Relaxed structures: P42/mnm TiO2(100) on C2/m AlNbO4(20-1)

4 cells of TiO2(100) on 2 of AlNbO4(20-1), with [012] along [010]; the film is strained by +1.8% and +0.3% in the plane and −1.3% along its normal. The learned potential PET-MAD placed the film on the substrate, for up to three pairs of terminations. DFT then relaxed up to 6 Å on each side of the interface, with the rest of the substrate held and the rest of the film rigid, and the same atoms of each slab alone.

The interface (16 Al, 16 Nb, 128 O and 32 Ti atoms), relaxed in r2SCAN+rVV10:
192
Lattice="-7.5097 0 0 1.8774 -7.3836 0 0 0 53.76" pbc="T T F"
O -5.631 -2.272 6.741
O -1.877 -2.272 6.741
Nb -3.753 -2.345 7.46
Nb 0.002 -2.345 7.46
O -3.755 -3.888 8.357
O 0 -3.888 8.357
O -3.758 -1.013 8.622
O -0.003 -1.013 8.622
O -5.632 -5.715 9.289
O -1.877 -5.715 9.289
Al -3.755 -5.312 9.51
Al 0 -5.312 9.51
Al -5.631 -7.33 10.189
Al -1.876 -7.33 10.189
O -3.754 -7.007 10.389
O 0 -7.007 10.389
O -3.755 -4.444 11.097
O 0 -4.444 11.097
O -3.756 -1.551 11.142
O -0.001 -1.551 11.142
O -5.633 -6.41 11.98
O -1.878 -6.41 11.98
Nb -3.755 -2.963 12.238
Nb 0 -2.963 12.238
Nb -3.755 -6.312 12.53
Nb 0 -6.312 12.53
O -5.632 -2.881 12.799
O -1.877 -2.881 12.799
O -5.632 -0.344 13.627
O -1.877 -0.344 13.627
O -3.755 -4.827 13.656
O 0 -4.827 13.656
O -3.755 -2.322 14.329
O 0 -2.322 14.329
Al -5.632 -1.953 14.505
Al -1.877 -1.953 14.505
Al -3.755 -4.02 15.313
Al 0 -4.02 15.313
O -5.632 -3.651 15.489
O -1.877 -3.651 15.489
O -3.755 -5.629 16.192
O 0 -5.629 16.192
O -5.632 -1.147 16.162
O -1.877 -1.147 16.162
O -3.755 -3.093 17.02
O 0 -3.093 17.02
Nb -3.755 -7.042 17.295
Nb 0 -7.042 17.295
Nb -5.632 -2.976 17.572
Nb -1.877 -2.976 17.572
O -5.632 -6.924 17.848
O -1.877 -6.924 17.848
O -5.632 -4.388 18.676
O -1.877 -4.388 18.676
O -5.632 -1.487 18.705
O -1.877 -1.487 18.705
O -3.755 -6.366 19.378
O 0 -6.366 19.378
Al -5.632 -5.997 19.555
Al -1.877 -5.997 19.555
Al -5.632 -0.681 20.362
Al -1.877 -0.681 20.362
O -3.755 -0.312 20.539
O 0 -0.312 20.539
O -5.632 -5.191 21.212
O -1.877 -5.191 21.212
O -5.632 -2.29 21.241
O -1.877 -2.29 21.241
O -3.752 -7.146 22.074
O 0 -7.14 22.068
Nb -5.632 -3.701 22.342
Nb -1.879 -3.702 22.339
Nb -5.632 -7.056 22.629
Nb -1.875 -7.03 22.619
O -3.747 -3.579 22.884
O -0.009 -3.606 22.886
O -1.875 -5.531 23.746
O -0.01 -1.09 23.719
O -3.742 -1.049 23.736
O -5.631 -5.605 23.804
O -5.64 -3.047 24.398
O -1.87 -2.956 24.511
Al -3.802 -2.662 24.67
Al 0.04 -2.696 24.668
Al -1.904 -4.647 25.327
Al -5.606 -4.731 25.397
O -3.766 -4.273 25.552
O 0.008 -4.307 25.593
O -4.144 -1.669 26.227
O 0.411 -1.641 26.226
O -2.028 -6.08 26.404
O -5.501 -6.098 26.657
O -1.867 -0.531 27.156
Nb -3.734 -0.254 27.227
Nb 0.004 -0.374 27.381
O -5.559 -0.179 28.439
O -1.266 -7.067 29.212
O -3.559 -4.965 29.312
O -5.904 -3.151 29.286
O -0.617 -1.194 29.318
Ti -3.063 -6.621 29.894
Ti -5.054 -4.471 30.246
Ti 0.161 -2.636 30.289
Ti -2.271 -0.866 30.39
O -4.668 -6.387 30.993
O 0.576 -4.505 31.04
O -1.779 -2.659 30.968
O -4.105 -0.851 31.092
O 0.367 -7.205 31.621
O -1.956 -5.36 31.586
O -4.31 -3.508 31.606
O -6.631 -1.669 31.618
Ti -0.26 -5.468 32.407
Ti -2.52 -3.773 32.394
Ti -5.333 -7.291 32.539
Ti -4.803 -1.787 32.538
O -0.844 -3.89 33.343
O -5.988 -5.747 33.366
O -3.157 -2.064 33.375
O -5.531 -0.195 33.378
O -1.074 -6.679 33.848
O -3.419 -4.831 33.833
O -5.764 -2.986 33.85
O -0.592 -1.135 33.837
Ti -2.765 -6.433 34.745
Ti -5.112 -4.587 34.745
Ti 0.051 -2.741 34.745
Ti -2.296 -0.895 34.745
O -4.475 -6.2 35.66
O 0.688 -4.354 35.66
O -1.659 -2.509 35.66
O -4.006 -0.662 35.66
O 0.454 -7.118 36.088
O -1.893 -5.272 36.088
O -4.239 -3.426 36.088
O -6.586 -1.58 36.088
Ti -5.348 -7.355 37.007
Ti -0.185 -5.509 37.007
Ti -2.531 -3.663 37.007
Ti -4.878 -1.817 37.007
O -5.987 -5.742 37.923
O -0.825 -3.896 37.923
O -3.171 -2.05 37.923
O -5.518 -0.204 37.923
O -1.06 -6.67 38.351
O -3.407 -4.824 38.351
O -5.753 -2.978 38.351
O -0.591 -1.132 38.351
Ti -2.765 -6.433 39.271
Ti -5.112 -4.587 39.271
Ti 0.051 -2.741 39.271
Ti -2.296 -0.895 39.271
O -4.475 -6.2 40.186
O 0.688 -4.354 40.186
O -1.659 -2.509 40.186
O -4.006 -0.662 40.186
O 0.454 -7.118 40.614
O -1.893 -5.272 40.614
O -4.239 -3.426 40.614
O -6.586 -1.58 40.614
Ti -5.348 -7.355 41.533
Ti -0.185 -5.509 41.533
Ti -2.531 -3.663 41.533
Ti -4.878 -1.817 41.533
O -6.021 -5.781 42.452
O -0.858 -3.935 42.452
O -3.205 -2.09 42.452
O -5.552 -0.243 42.452
O -1.089 -6.697 42.903
O -3.436 -4.851 42.903
O -5.783 -3.005 42.903
O -0.62 -1.159 42.903
Ti -2.753 -6.392 43.81
Ti -5.1 -4.546 43.81
Ti 0.063 -2.701 43.81
Ti -2.284 -0.855 43.81
O -4.543 -6.285 44.705
O 0.62 -4.439 44.705
O -1.726 -2.593 44.705
O -4.073 -0.747 44.705
O 0.32 -7.304 45.227
O -2.027 -5.458 45.227
O -4.374 -3.612 45.227
O -6.721 -1.766 45.227
Ti -5.295 -7.275 46.034
Ti -0.132 -5.429 46.034
Ti -2.478 -3.583 46.034
Ti -4.825 -1.738 46.034
O 1.334 -5.985 47.007
O -1.012 -4.139 47.007
O -3.359 -2.293 47.007
O -5.706 -0.447 47.007

The strained slab of P42/mnm TiO2(100) alone (64 O and 32 Ti atoms), relaxed in r2SCAN+rVV10:
96
Lattice="-7.5097 0 0 1.8774 -7.3836 0 0 0 32" pbc="T T F"
O -1.242 -6.911 7.134
O -3.588 -5.065 7.134
O -5.935 -3.219 7.134
O -0.772 -1.373 7.134
Ti -2.715 -6.356 8.103
Ti -5.061 -4.511 8.103
Ti 0.101 -2.664 8.103
Ti -2.245 -0.819 8.103
O -4.595 -6.38 8.92
O 0.568 -4.534 8.92
O -1.779 -2.688 8.92
O -4.126 -0.842 8.92
O 0.389 -7.214 9.439
O -1.958 -5.368 9.439
O -4.304 -3.522 9.439
O -6.651 -1.676 9.439
Ti -5.331 -7.326 10.329
Ti -0.169 -5.481 10.328
Ti -2.515 -3.634 10.329
Ti -4.863 -1.789 10.328
O -6.008 -5.775 11.237
O -0.845 -3.929 11.237
O -3.192 -2.083 11.237
O -5.538 -0.238 11.237
O -1.081 -6.704 11.691
O -3.427 -4.858 11.691
O -5.774 -3.012 11.691
O -0.611 -1.166 11.691
Ti -2.761 -6.439 12.607
Ti -5.108 -4.593 12.607
Ti 0.055 -2.747 12.607
Ti -2.292 -0.901 12.607
O -4.471 -6.206 13.521
O 0.692 -4.36 13.521
O -1.655 -2.515 13.521
O -4.002 -0.669 13.521
O 0.458 -7.124 13.95
O -1.888 -5.278 13.95
O -4.235 -3.432 13.95
O -6.582 -1.586 13.95
Ti -5.344 -7.361 14.869
Ti -0.181 -5.515 14.869
Ti -2.527 -3.669 14.869
Ti -4.874 -1.823 14.869
O -5.983 -5.748 15.785
O -0.821 -3.902 15.785
O -3.167 -2.056 15.785
O -5.514 -0.21 15.785
O -1.056 -6.676 16.213
O -3.403 -4.83 16.213
O -5.749 -2.984 16.213
O -0.587 -1.138 16.213
Ti -2.761 -6.439 17.133
Ti -5.108 -4.593 17.133
Ti 0.055 -2.747 17.133
Ti -2.292 -0.901 17.133
O -4.471 -6.206 18.047
O 0.692 -4.36 18.047
O -1.655 -2.515 18.047
O -4.002 -0.669 18.047
O 0.458 -7.124 18.476
O -1.888 -5.278 18.476
O -4.235 -3.432 18.476
O -6.582 -1.586 18.476
Ti -5.344 -7.361 19.395
Ti -0.181 -5.515 19.395
Ti -2.527 -3.669 19.395
Ti -4.874 -1.823 19.395
O -6.017 -5.787 20.314
O -0.854 -3.942 20.314
O -3.201 -2.096 20.314
O -5.548 -0.25 20.314
O -1.085 -6.703 20.765
O -3.432 -4.857 20.765
O -5.779 -3.011 20.765
O -0.616 -1.165 20.765
Ti -2.749 -6.399 21.672
Ti -5.096 -4.553 21.672
Ti 0.067 -2.707 21.672
Ti -2.28 -0.861 21.672
O -4.538 -6.291 22.566
O 0.624 -4.445 22.566
O -1.722 -2.599 22.566
O -4.069 -0.753 22.566
O 0.324 -7.31 23.088
O -2.023 -5.464 23.088
O -4.37 -3.618 23.088
O -6.716 -1.772 23.088
Ti -5.29 -7.281 23.895
Ti -0.128 -5.435 23.895
Ti -2.474 -3.589 23.895
Ti -4.821 -1.744 23.895
O 1.339 -5.991 24.869
O -1.008 -4.145 24.869
O -3.355 -2.299 24.869
O -5.702 -0.454 24.869
